Relaxed crystal structures

GaGe2P (R3m), relaxed in HSE06:
{"group": "R3m", "cell": {"a": 3.942, "c": 19.367}, "sites": [["Ga", "3a", 0, 0, 0], ["Ge", "3a", 0, 0, 0.1275], ["Ge", "3a", 0, 0, 0.5046], ["P", "3a", 0, 0, 0.6258]]}

GaGe2P (Pmm2), relaxed in HSE06:
{"group": "Pmm2", "cell": {"a": 3.968, "b": 3.949, "c": 5.563}, "sites": [["Ga", "1a", 0, 0, 0], ["P", "1b", 0, 0.5, 0.2478], ["Ge", "1d", 0.5, 0.5, 0.4988], ["Ge", "1c", 0.5, 0, 0.7534]]}

GeSi3 (R-3m), relaxed in HSE06:
{"group": "R-3m", "cell": {"a": 7.772, "c": 9.514}, "sites": [["Ge", "6c", 0, 0, 0.1278], ["Si", "18h", 0.1684, -0.1684, 0.2092]]}

GeSi7 (P63mc), relaxed in HSE06:
{"group": "P6_3mc", "cell": {"a": 7.705, "c": 6.356}, "sites": [["Ge", "2b", "1/3", "2/3", 0], ["Si", "2b", "1/3", "2/3", 0.3796], ["Si", "6c", 0.8339, 0.1661, -0.0005], ["Si", "6c", 0.8353, 0.1647, 0.3721]]}

SnGeSi6 (R3m), relaxed in HSE06:
{"group": "R3m", "cell": {"a": 7.932, "c": 9.695}, "sites": [["Sn", "3a", 0, 0, 0.127], ["Ge", "3a", 0, 0, -0.1372], ["Si", "9b", 0.1744, -0.1744, 0.2109], ["Si", "9b", -0.1683, 0.1683, -0.2101]]}

La2GeTe (R-3m), relaxed in HSE06:
{"group": "R-3m", "cell": {"a": 4.49, "c": 22.495}, "sites": [["Ge", "3a", 0, 0, 0], ["Te", "3b", 0, 0, 0.5], ["La", "6c", 0, 0, 0.2587]]}

LiGeSi7 (P-43m), relaxed in HSE06:
{"group": "P-43m", "cell": {"a": 5.524}, "sites": [["Ge", "1a", 0, 0, 0], ["Li", "1b", 0.5, 0.5, 0.5], ["Si", "3c", 0, 0.5, 0.5], ["Si", "4e", 0.2472, 0.2472, 0.2472]]}

GeSi7 (I-42m), relaxed in HSE06:
{"group": "I-42m", "cell": {"a": 5.468, "c": 10.934}, "sites": [["Ge", "2a", 0, 0, 0], ["Si", "2b", 0, 0, 0.5], ["Si", "4d", 0, 0.5, 0.25], ["Si", "8i", 0.2537, 0.2537, 0.1264]]}

GeSi7 (R-3m), relaxed in HSE06:
{"group": "R-3m", "cell": {"a": 3.867, "c": 75.747}, "sites": [["Ge", "6c", 0, 0, 0.6725], ["Si", "6c", 0, 0, 0.7042], ["Si", "6c", 0, 0, 0.0477], ["Si", "6c", 0, 0, 0.0788], ["Si", "6c", 0, 0, 0.4224], ["Si", "6c", 0, 0, 0.4535], ["Si", "6c", 0, 0, 0.7971], ["Si", "6c", 0, 0, 0.8282]]}
